Relaxed structures from a DFT study of a regular Al-O bond near the interface of amorphous Al2O3 on β-Ga2O3(-201)

They can include metastable forms and reference structures, such as a clean host or a free molecule. Learned potentials proposed many of the starting structures, and made any amorphous part.

A reaction's end (Al48Ga60H2O162), relaxed in r2SCAN:
272
Lattice="10.5862 0 0 0.3246 10.5813 0 0 0 25.3893" pbc="T T T"
Al 0.463 9.935 0.033
Ga 5.972 8.678 0.131
Ga 3.681 6.656 0.222
Ga 7.83 0.142 0.423
Ga 9.881 2.254 0.35
Ga 1.692 4.235 0.449
O 3.381 4.854 0.829
O 5.45 6.939 0.792
O 7.606 9.074 1.043
O 0.985 2.671 1.093
O 0.4 5.515 1.078
O 4.766 9.95 1.108
O 9.593 0.467 1.184
O 3.883 1.909 1.243
O 6.207 4.018 1.167
O 8.39 6.131 1.166
O 6.654 1.431 1.27
O 2.611 7.691 1.286
O 10.49 8.49 1.313
O 1.851 10.428 1.317
O 8.811 3.385 1.409
Ga 6.46 5.879 2.025
Ga 4.344 3.758 2.091
Ga 2.081 1.598 2.233
Ga 1.042 7.184 2.248
Ga 8.694 8.02 2.187
Ga 3.216 9.273 2.169
Ga 5.072 0.788 2.423
Ga 7.272 2.894 2.488
Ga 9.384 4.944 2.481
Ga 10.845 10.109 2.632
O 4.943 5.304 3.135
O 2.768 3.206 3.168
O 7.125 7.355 3.159
O 3.319 0.381 3.3
O 5.507 2.522 3.338
O 9.897 6.713 3.261
O 7.67 4.634 3.361
O 2.076 6.027 3.427
O 4.291 8.184 3.416
O 1.493 8.829 3.409
O 0.633 1.073 3.491
O 9.263 9.441 3.458
O 6.459 10.25 3.511
O 8.331 1.76 3.599
O 10.525 3.925 3.569
Ga 3.787 6.492 3.956
Ga 5.99 8.53 4.014
Ga 1.663 4.354 4.071
Ga 7.798 0.096 4.156
Ga 10.014 2.261 4.151
Ga 9.755 6.886 5.132
Ga 3.192 0.524 5.156
Ga 5.378 2.65 5.196
Ga 7.561 4.771 5.21
Ga 1.382 8.957 5.249
O 4.895 0.959 5.715
O 9.267 5.209 5.726
O 0.852 7.279 5.738
O 3.069 9.434 5.749
O 7.076 3.083 5.75
O 4.223 3.844 5.938
O 1.496 4.49 5.933
O 6.409 5.965 5.944
O 3.669 6.606 5.861
O 8.608 8.059 5.945
O 5.862 8.708 5.895
O 7.686 0.261 5.994
O 2.061 1.72 5.96
O 9.872 2.393 5.996
O 10.792 10.171 5.976
Ga 4.853 5.385 6.942
Ga 1.903 6.233 6.949
Ga 4.104 8.35 6.934
Ga 0.504 1.138 6.985
Ga 8.107 2.029 7.011
Ga 2.68 3.255 6.974
Ga 10.291 4.145 6.984
Ga 7.054 7.492 6.958
Ga 9.234 9.592 6.985
Ga 6.256 10.483 6.967
O 9.316 0.779 7.996
O 6.548 1.444 8.003
O 0.92 2.905 7.988
O 8.733 3.574 8.012
O 3.11 5.027 7.981
O 0.354 5.661 8.001
O 5.279 7.125 7.975
O 2.535 7.776 7.951
O 7.455 9.229 7.98
O 4.72 9.887 7.976
O 1.546 0.065 8.207
O 3.726 2.189 8.2
O 5.893 4.322 8.206
O 8.088 6.426 8.209
O 10.278 8.523 8.208
Ga 3.244 0.503 8.753
Ga 5.405 2.647 8.784
Ga 7.577 4.766 8.797
Ga 9.782 6.85 8.784
Ga 1.391 8.959 8.76
Ga 0.787 3.058 9.847
Ga 2.978 5.167 9.849
Ga 5.165 7.26 9.843
Ga 7.329 9.369 9.842
Ga 9.186 0.911 9.854
O 0.299 1.369 10.383
O 2.492 3.482 10.384
O 4.671 5.592 10.43
O 6.858 7.687 10.414
O 9.022 9.804 10.381
O 5.845 0 10.593
O 3.116 0.634 10.612
O 8.026 2.116 10.619
O 5.286 2.78 10.647
O 10.214 4.259 10.613
O 9.666 6.999 10.65
O 4 8.447 10.618
O 1.269 9.093 10.616
O 7.467 4.903 10.664
O 1.825 6.352 10.655
Ga 1.352 0.279 11.577
Ga 6.468 1.535 11.631
Ga 3.53 2.428 11.647
Ga 8.656 3.674 11.633
Ga 10.066 8.727 11.632
Ga 4.637 9.99 11.624
Ga 5.693 4.537 11.709
Ga 0.258 5.777 11.678
Ga 7.882 6.64 11.709
Ga 2.45 7.881 11.665
O 10.642 10.287 12.534
O 1.976 1.851 12.581
O 4.724 1.178 12.706
O 6.918 3.304 12.73
O 4.124 3.967 12.663
O 6.324 6.068 12.705
O 8.52 8.178 12.659
O 2.866 9.63 12.686
O 7.487 0.451 12.828
O 9.673 2.634 12.821
O 9.118 5.436 12.767
O 0.688 7.546 12.778
O 5.686 8.907 12.815
O 1.298 4.704 12.854
O 3.466 6.856 12.947
Ga 9.179 0.927 13.321
Ga 0.806 3.032 13.386
Ga 7.362 9.352 13.419
Ga 2.97 5.161 13.462
Ga 5.166 7.273 13.467
H 0.55 0.936 13.732
H 0.254 1.327 14.274
Al 4.699 1.208 14.511
Al 6.904 3.383 14.529
Al 2.878 9.688 14.47
Al 9.15 5.495 14.59
Al 0.581 7.638 14.596
O 4.54 10.128 14.925
O 6.321 1.761 14.999
O 8.563 3.873 15.081
O 0.2 5.969 15.114
O 9.059 0.953 15.194
O 5.687 4.532 15.21
O 2.194 8.195 15.157
O 1.492 0.171 15.339
O 0.797 2.946 15.255
O 2.904 5.052 15.271
O 8.026 6.677 15.316
O 5.349 7.374 15.314
O 7.292 9.481 15.264
O 3.573 2.303 15.375
O 10.013 8.748 15.416
Al 6.447 6.07 15.926
Al 7.327 0.675 16.118
Al 1.928 1.737 16.071
Al 4.092 3.903 16.099
Al 9.654 2.747 16.25
Al 5.588 9.057 16.171
Al 10.459 10.331 16.261
Al 1.371 5.146 16.446
Al 8.469 8.269 16.419
Al 2.344 8.314 16.964
O 5.67 0.129 17.08
O 0.111 1.363 17.14
O 7.988 2.258 17.085
O 10.479 4.179 17.206
O 6.758 8.073 17.342
O 3.953 9.067 17.253
O 8.741 10.196 17.254
O 2.654 4.147 17.426
O 6.95 5.247 17.397
O 1.521 6.776 17.351
O 1.028 9.43 17.51
O 2.634 1.075 17.628
O 5.107 3.523 17.672
O 9.321 7.189 17.707
Al 4.116 0.145 17.939
Al 6.983 3.405 18.104
Al 1.098 0.423 18.308
Al 8.224 5.941 18.374
Al 3.812 4.103 18.728
Al 0.342 7.434 18.692
Al 7.792 0.539 18.833
Al 10.222 4.106 18.94
O 8.468 4.253 19.006
Al 6.632 8.266 19.118
O 6.626 1.915 19.18
O 10.709 5.749 19.565
O 2.105 7.898 19.641
O 4.388 0.433 19.689
O 4.174 5.551 19.665
O 7.487 6.803 19.728
O 4.925 8.332 19.714
O 7.546 9.629 19.714
O 9.144 0.685 19.902
O 0.47 2.868 19.87
O 10.299 8.577 19.94
O 1.169 0.165 19.977
O 3.495 2.933 20.015
Al 3.611 7.166 20.119
Al 5.22 2.06 20.297
Al 1.945 3.062 20.832
Al 4.416 9.7 20.809
Al 10.53 1.269 20.915
Al 1.231 9.094 20.868
Al 9.057 9.6 20.877
O 5.821 3.714 20.984
Al 5.033 5.291 21.347
Al 0.333 5.822 21.312
Al 7.991 6.491 21.402
O 1.669 4.656 21.68
O 9.248 5.236 21.846
O 4.093 6.855 21.805
O 2.918 9.419 21.783
O 8.643 8.028 21.937
O 10.601 10.235 21.936
O 5.4 1.471 21.994
O 1.576 1.819 21.969
O 0.909 7.324 22.015
O 6.412 6.232 22.084
O 5.55 9.306 22.095
O 9.498 2.206 22.246
O 8.145 10.547 22.326
Al 6.162 0.062 22.756
Al 5.614 3.133 22.777
O 4.294 4.405 22.779
Al 5.487 7.633 22.836
Al 8.896 3.733 22.904
Al 9.261 0.642 23.223
Al 2.652 4.753 23.181
O 7.2 3.703 23.505
Al 3.106 9.404 23.571
Al 1.742 1.713 23.691
Al 0.981 7.365 23.747
Al 8.627 8.283 23.686
O 6.919 7.953 24.005
O 3.059 0.525 24.114
O 2.066 3.4 24.163
O 2.195 6.126 24.226
O 9.867 7.034 24.25
O 4.269 8.149 24.198
O 1.528 8.947 24.273
O 0.239 1.022 24.368
O 5.278 2.416 24.422
O 9.762 4.139 24.417
O 9.412 9.722 24.412
O 6.204 10.492 24.512
O 8.261 1.666 24.684
Al 4.495 0.968 25.154
Al 6.828 2.879 25.159
Al 9.585 5.65 25.304

A reaction's end (Al48Ga60H2O162), relaxed in r2SCAN:
272
Lattice="10.5862 0 0 0.3246 10.5813 0 0 0 25.3893" pbc="T T T"
Al 0.448 9.913 0.034
Ga 5.96 8.663 0.125
Ga 3.665 6.642 0.218
Ga 7.821 0.128 0.43
Ga 9.865 2.238 0.352
Ga 1.678 4.215 0.46
O 3.37 4.838 0.817
O 5.436 6.927 0.783
O 7.597 9.056 1.03
O 0.971 2.65 1.092
O 0.386 5.498 1.075
O 4.751 9.934 1.102
O 9.581 0.452 1.182
O 3.869 1.892 1.241
O 6.195 4.003 1.161
O 8.378 6.12 1.165
O 6.641 1.419 1.264
O 2.6 7.679 1.282
O 10.482 8.476 1.309
O 1.839 10.413 1.314
O 8.804 3.373 1.411
Ga 6.452 5.872 2.022
Ga 4.336 3.749 2.089
Ga 2.073 1.585 2.235
Ga 8.686 8.009 2.188
Ga 3.206 9.26 2.17
Ga 1.034 7.174 2.251
Ga 5.062 0.78 2.423
Ga 7.266 2.887 2.488
Ga 9.379 4.934 2.483
Ga 10.84 10.099 2.634
O 4.935 5.298 3.126
O 2.759 3.2 3.158
O 7.116 7.348 3.154
O 3.314 0.372 3.3
O 5.501 2.514 3.335
O 9.894 6.705 3.26
O 7.664 4.628 3.359
O 2.074 6.016 3.423
O 4.288 8.175 3.412
O 1.49 8.821 3.408
O 0.626 1.063 3.489
O 9.255 9.433 3.451
O 6.458 10.242 3.501
O 8.328 1.751 3.594
O 10.524 3.915 3.566
Ga 3.784 6.485 3.958
Ga 5.986 8.524 4.016
Ga 1.661 4.346 4.075
Ga 7.794 0.089 4.158
Ga 10.01 2.253 4.152
Ga 9.764 6.883 5.136
Ga 3.2 0.522 5.159
Ga 5.385 2.647 5.198
Ga 7.57 4.768 5.211
Ga 1.391 8.956 5.252
O 4.906 0.953 5.708
O 7.085 3.078 5.743
O 9.278 5.205 5.721
O 0.865 7.276 5.733
O 3.08 9.429 5.747
O 4.23 3.846 5.932
O 1.504 4.488 5.934
O 6.421 5.966 5.942
O 3.679 6.607 5.861
O 8.62 8.062 5.942
O 5.873 8.708 5.894
O 7.697 0.259 5.994
O 2.07 1.722 5.957
O 9.881 2.391 5.996
O 10.803 10.171 5.974
Ga 4.864 5.384 6.941
Ga 4.116 8.353 6.94
Ga 0.514 1.14 6.987
Ga 8.119 2.029 7.013
Ga 2.691 3.255 6.978
Ga 10.305 4.147 6.988
Ga 1.915 6.237 6.953
Ga 7.069 7.494 6.958
Ga 9.249 9.592 6.99
Ga 6.269 10.486 6.971
O 9.333 0.781 7.999
O 6.556 1.448 7.995
O 0.934 2.905 7.991
O 8.742 3.58 8.002
O 3.124 5.033 7.979
O 0.368 5.667 7.997
O 5.298 7.129 7.973
O 2.548 7.78 7.955
O 7.475 9.234 7.983
O 4.733 9.89 7.977
O 1.56 0.067 8.207
O 3.745 2.19 8.193
O 5.905 4.322 8.2
O 8.109 6.432 8.205
O 10.296 8.524 8.212
Ga 3.257 0.508 8.757
Ga 5.421 2.648 8.792
Ga 7.587 4.773 8.785
Ga 9.802 6.852 8.798
Ga 1.407 8.965 8.773
Ga 3.003 5.178 9.849
Ga 5.202 7.268 9.841
Ga 7.375 9.38 9.846
Ga 9.216 0.924 9.86
Ga 0.817 3.063 9.858
O 0.326 1.376 10.403
O 2.525 3.491 10.373
O 4.697 5.603 10.426
O 6.894 7.7 10.412
O 9.067 9.816 10.393
O 5.903 0.013 10.609
O 3.153 0.635 10.611
O 8.035 2.139 10.568
O 10.243 4.289 10.582
O 4.042 8.447 10.631
O 1.307 9.1 10.629
O 5.309 2.788 10.65
O 7.486 4.921 10.651
O 1.857 6.351 10.682
O 9.699 7.013 10.661
Ga 1.383 0.302 11.623
Ga 6.532 1.547 11.649
Ga 3.566 2.447 11.642
Ga 8.676 3.69 11.576
Ga 10.107 8.743 11.649
Ga 4.682 10.005 11.611
Ga 5.713 4.55 11.706
Ga 0.29 5.767 11.702
Ga 7.918 6.665 11.709
Ga 2.483 7.89 11.673
O 2.03 1.869 12.57
O 10.723 10.262 12.592
O 4.773 1.187 12.702
O 6.926 3.314 12.71
O 4.144 3.993 12.669
O 6.353 6.086 12.693
O 8.554 8.201 12.675
O 2.928 9.639 12.691
O 9.649 2.697 12.785
O 9.136 5.464 12.754
O 0.714 7.55 12.796
O 5.737 8.935 12.821
O 7.604 0.496 12.852
O 1.304 4.666 12.89
O 3.481 6.875 12.976
Ga 9.331 0.965 13.403
Ga 0.796 2.956 13.44
Ga 5.199 7.294 13.443
Ga 7.417 9.409 13.419
Ga 2.97 5.169 13.473
H 0.284 1.38 14.014
H 1.038 0.849 14.536
Al 4.736 1.233 14.491
Al 6.957 3.376 14.496
Al 2.974 9.73 14.456
Al 9.172 5.497 14.56
Al 0.567 7.694 14.602
O 4.618 10.145 14.936
O 6.347 1.775 14.997
O 8.598 3.874 15.068
O 0.201 6.008 15.103
O 1.772 0.499 15.194
O 5.761 4.553 15.17
O 2.153 8.335 15.169
O 9.018 0.965 15.279
O 0.897 3.18 15.34
O 2.983 5.122 15.312
O 8.045 6.675 15.301
O 5.369 7.382 15.299
O 7.312 9.48 15.282
O 3.693 2.389 15.354
O 9.985 8.781 15.467
Al 6.468 6.084 15.91
Al 4.213 3.965 16.02
Al 7.296 0.702 16.146
Al 2.092 2.069 16.21
Al 5.612 9.057 16.158
Al 9.615 2.76 16.28
Al 1.305 5.038 16.347
Al 8.445 8.209 16.39
Al 10.268 10.349 16.424
Al 2.322 8.303 16.976
O 5.678 0.124 17.104
O 0.1 1.392 17.136
O 7.948 2.303 17.103
O 10.373 4.202 17.242
O 3.942 9.064 17.237
O 2.531 3.883 17.336
O 1.513 6.737 17.331
O 6.755 8.055 17.336
O 8.675 10.231 17.337
O 6.955 5.251 17.383
O 1.046 9.508 17.432
O 2.676 1.091 17.631
O 5.07 3.601 17.646
O 9.308 7.169 17.706
Al 4.121 0.116 17.943
Al 6.946 3.431 18.118
Al 1.128 0.463 18.27
Al 8.213 5.929 18.383
Al 3.702 4.038 18.669
Al 0.323 7.366 18.699
Al 7.707 0.537 18.885
Al 10.158 4.086 18.97
O 8.406 4.253 19.064
Al 6.605 8.243 19.113
O 6.549 1.924 19.169
O 4.045 5.497 19.621
O 10.678 5.722 19.584
O 2.071 7.902 19.592
O 4.362 0.4 19.696
O 7.463 6.791 19.727
O 4.89 8.296 19.687
O 7.486 9.612 19.743
O 1.121 0.166 19.939
O 9.074 0.679 19.93
O 0.428 2.851 19.877
O 10.272 8.563 19.908
O 3.437 2.893 19.989
Al 3.562 7.135 20.077
Al 5.16 2.045 20.304
Al 1.903 3.039 20.842
Al 1.198 9.096 20.836
Al 4.389 9.657 20.798
Al 10.486 1.25 20.906
Al 9.026 9.573 20.877
O 5.76 3.697 20.974
Al 4.969 5.266 21.326
Al 0.295 5.796 21.334
Al 7.952 6.463 21.404
O 1.628 4.626 21.691
O 4.054 6.833 21.761
O 2.882 9.399 21.759
O 9.21 5.211 21.853
O 8.622 7.998 21.929
O 10.576 10.211 21.919
O 5.375 1.454 21.993
O 1.547 1.788 21.968
O 0.885 7.303 22.001
O 6.364 6.202 22.065
O 5.519 9.279 22.085
O 9.47 2.183 22.248
O 8.119 10.512 22.336
Al 6.131 0.037 22.751
Al 5.579 3.118 22.779
O 4.254 4.389 22.774
Al 5.455 7.605 22.824
Al 8.866 3.707 22.912
Al 9.238 0.619 23.226
Al 2.614 4.728 23.19
O 7.168 3.68 23.5
Al 3.079 9.381 23.553
Al 1.718 1.688 23.691
Al 0.956 7.35 23.737
Al 8.603 8.267 23.68
O 6.893 7.93 23.989
O 3.037 0.499 24.103
O 2.04 3.373 24.168
O 2.163 6.108 24.22
O 9.845 7.015 24.241
O 4.236 8.115 24.174
O 1.505 8.93 24.262
O 0.217 1 24.365
O 5.248 2.394 24.42
O 9.738 4.121 24.415
O 9.398 9.7 24.409
O 6.173 10.468 24.503
O 8.242 1.647 24.681
Al 4.468 0.941 25.153
Al 6.799 2.852 25.159
Al 9.569 5.633 25.303

A reaction's end (Al48Ga60H2O162), relaxed in r2SCAN:
272
Lattice="10.5862 0 0 0.3246 10.5813 0 0 0 25.3893" pbc="T T T"
Al 0.459 9.934 0.029
Ga 5.965 8.686 0.129
Ga 3.673 6.659 0.215
Ga 9.876 2.256 0.348
Ga 7.828 0.147 0.422
Ga 1.686 4.234 0.449
O 3.375 4.856 0.82
O 5.444 6.943 0.781
O 7.605 9.078 1.034
O 0.98 2.67 1.09
O 0.394 5.515 1.075
O 4.76 9.953 1.104
O 9.591 0.469 1.179
O 3.878 1.911 1.24
O 6.204 4.021 1.162
O 8.385 6.135 1.163
O 6.652 1.437 1.264
O 2.607 7.694 1.282
O 10.488 8.491 1.309
O 1.847 10.429 1.312
O 8.811 3.388 1.408
Ga 6.457 5.885 2.018
Ga 4.341 3.763 2.087
Ga 2.078 1.601 2.232
Ga 1.04 7.186 2.247
Ga 8.692 8.024 2.184
Ga 3.212 9.275 2.167
Ga 5.069 0.793 2.419
Ga 7.272 2.899 2.485
Ga 9.385 4.946 2.479
Ga 10.844 10.111 2.63
O 4.941 5.31 3.126
O 2.765 3.211 3.161
O 7.122 7.36 3.151
O 3.318 0.385 3.297
O 5.507 2.526 3.334
O 9.898 6.715 3.259
O 7.671 4.637 3.36
O 2.077 6.029 3.424
O 4.292 8.187 3.411
O 1.492 8.832 3.407
O 0.632 1.075 3.488
O 9.261 9.445 3.452
O 6.46 10.254 3.503
O 8.332 1.763 3.596
O 10.527 3.927 3.568
Ga 3.788 6.497 3.955
Ga 5.991 8.534 4.012
Ga 1.664 4.358 4.072
Ga 7.797 0.1 4.154
Ga 10.014 2.263 4.151
Ga 9.764 6.883 5.133
Ga 3.201 0.525 5.156
Ga 5.386 2.651 5.194
Ga 7.572 4.769 5.209
Ga 1.39 8.958 5.25
O 4.906 0.959 5.71
O 7.085 3.081 5.748
O 9.278 5.207 5.727
O 0.861 7.279 5.737
O 3.079 9.433 5.743
O 4.231 3.848 5.933
O 1.503 4.492 5.934
O 6.42 5.966 5.936
O 3.677 6.611 5.859
O 8.619 8.059 5.944
O 5.874 8.71 5.892
O 7.695 0.26 5.993
O 2.069 1.722 5.958
O 9.88 2.392 5.997
O 10.799 10.171 5.975
Ga 4.865 5.386 6.936
Ga 4.111 8.353 6.936
Ga 0.513 1.138 6.985
Ga 8.118 2.028 7.012
Ga 2.689 3.258 6.973
Ga 10.302 4.146 6.991
Ga 1.911 6.237 6.954
Ga 7.067 7.491 6.954
Ga 9.245 9.591 6.987
Ga 6.269 10.484 6.968
O 9.325 0.775 7.999
O 6.559 1.446 8.001
O 0.932 2.905 7.99
O 8.745 3.571 8.015
O 3.123 5.035 7.978
O 0.365 5.662 8.008
O 5.296 7.125 7.963
O 2.539 7.782 7.952
O 7.472 9.229 7.984
O 4.73 9.891 7.967
O 1.557 0.06 8.199
O 3.741 2.192 8.189
O 5.907 4.324 8.202
O 8.103 6.423 8.206
O 10.287 8.524 8.216
Ga 3.253 0.507 8.744
Ga 5.417 2.65 8.781
Ga 7.591 4.763 8.802
Ga 9.792 6.851 8.796
Ga 1.398 8.964 8.774
Ga 3 5.173 9.847
Ga 5.201 7.251 9.83
Ga 7.366 9.363 9.848
Ga 9.21 0.908 9.859
Ga 0.814 3.046 9.856
O 0.325 1.353 10.372
O 2.522 3.486 10.367
O 4.695 5.591 10.427
O 6.894 7.676 10.405
O 9.055 9.802 10.406
O 5.877 0.001 10.581
O 3.142 0.638 10.597
O 8.056 2.108 10.637
O 5.314 2.78 10.644
O 10.242 4.237 10.641
O 4.021 8.437 10.569
O 1.272 9.099 10.634
O 7.495 4.891 10.668
O 1.844 6.35 10.668
O 9.686 6.994 10.664
Ga 1.371 0.294 11.613
Ga 6.488 1.527 11.639
Ga 3.55 2.429 11.635
Ga 2.484 7.883 11.648
Ga 4.664 9.977 11.578
Ga 8.687 3.653 11.655
Ga 5.72 4.529 11.7
Ga 0.278 5.772 11.692
Ga 7.914 6.639 11.708
Ga 10.096 8.748 11.671
O 1.966 1.87 12.526
O 2.938 9.593 12.625
O 10.694 10.334 12.594
O 4.725 1.181 12.695
O 6.946 3.293 12.731
O 4.142 3.975 12.654
O 6.356 6.054 12.701
O 8.543 8.181 12.679
O 7.504 0.434 12.83
O 9.139 5.418 12.769
O 0.69 7.563 12.802
O 5.721 8.873 12.76
O 9.719 2.586 12.859
O 1.315 4.697 12.869
O 3.484 6.867 12.955
Ga 9.184 0.915 13.37
Ga 0.841 3.005 13.39
Ga 7.361 9.346 13.44
Ga 2.988 5.166 13.461
Ga 5.199 7.258 13.456
Al 3.057 9.68 14.389
Al 4.676 1.223 14.502
Al 6.913 3.372 14.53
Al 9.165 5.478 14.586
Al 0.557 7.669 14.621
H 0.359 10.197 14.764
H 0.682 0.028 14.945
O 2.034 0.545 14.927
O 4.716 10.072 14.877
O 6.304 1.764 14.986
O 8.572 3.866 15.067
O 0.208 5.978 15.111
O 2.155 8.338 15.142
O 8.961 1.003 15.211
O 0.788 2.939 15.227
O 5.712 4.547 15.204
O 2.924 5.117 15.28
O 8.011 6.632 15.314
O 5.355 7.364 15.311
O 7.313 9.446 15.29
O 3.693 2.436 15.381
O 9.91 8.645 15.514
Al 6.439 6.056 15.929
Al 2.061 1.877 16.002
Al 7.267 0.717 16.141
Al 4.142 3.991 16.107
Al 9.641 2.728 16.214
Al 5.614 9.058 16.167
Al 1.362 5.172 16.434
Al 8.408 8.152 16.405
Al 10.239 10.306 16.356
Al 2.324 8.363 16.948
O 5.663 0.145 17.093
O 0.069 1.34 17.063
O 7.95 2.303 17.081
O 10.477 4.173 17.188
O 3.938 9.104 17.227
O 1.496 6.82 17.324
O 8.664 10.254 17.311
O 2.636 4.168 17.415
O 6.931 5.256 17.415
O 6.738 8.056 17.356
O 1.035 9.519 17.409
O 2.634 1.131 17.577
O 5.096 3.573 17.693
O 9.288 7.149 17.737
Al 4.098 0.17 17.921
Al 6.963 3.422 18.113
Al 1.095 0.486 18.239
Al 8.19 5.926 18.413
Al 3.781 4.12 18.73
Al 0.319 7.395 18.702
Al 7.735 0.549 18.869
Al 10.21 4.099 18.917
O 8.458 4.25 19.023
Al 6.606 8.263 19.13
O 6.59 1.931 19.186
O 10.716 5.73 19.564
O 2.08 7.913 19.613
O 4.355 0.45 19.676
O 4.135 5.564 19.672
O 4.896 8.343 19.703
O 7.507 9.628 19.738
O 7.45 6.8 19.752
O 1.135 0.183 19.914
O 9.1 0.692 19.916
O 0.455 2.861 19.851
O 10.28 8.584 19.909
O 3.469 2.941 20.008
Al 3.581 7.182 20.119
Al 5.186 2.078 20.298
Al 1.921 3.059 20.827
Al 1.214 9.122 20.825
Al 4.4 9.714 20.796
Al 10.507 1.271 20.892
Al 9.039 9.599 20.875
O 5.793 3.729 20.983
Al 0.314 5.808 21.317
Al 5.006 5.305 21.351
Al 7.968 6.491 21.423
O 1.647 4.643 21.683
O 9.226 5.234 21.846
O 4.074 6.873 21.802
O 2.894 9.432 21.756
O 8.637 8.029 21.935
O 10.594 10.235 21.912
O 5.385 1.48 21.989
O 1.561 1.807 21.954
O 0.893 7.313 22
O 6.388 6.236 22.1
O 5.527 9.318 22.088
O 9.49 2.208 22.24
O 8.134 10.544 22.331
Al 6.148 0.069 22.752
Al 5.597 3.143 22.777
O 4.275 4.415 22.782
Al 5.469 7.646 22.836
Al 8.883 3.73 22.905
Al 9.256 0.644 23.218
Al 2.631 4.75 23.183
O 7.186 3.702 23.5
Al 3.09 9.407 23.55
Al 1.73 1.711 23.678
Al 0.967 7.367 23.732
Al 8.617 8.291 23.685
O 6.907 7.968 23.997
O 3.048 0.525 24.1
O 2.052 3.395 24.159
O 2.178 6.127 24.22
O 9.855 7.037 24.244
O 4.252 8.156 24.189
O 1.516 8.949 24.258
O 0.231 1.022 24.36
O 5.263 2.42 24.419
O 9.753 4.142 24.412
O 9.411 9.725 24.406
O 6.191 10.499 24.507
O 8.256 1.669 24.679
Al 4.48 0.969 25.148
Al 6.816 2.877 25.156
Al 9.579 5.652 25.3
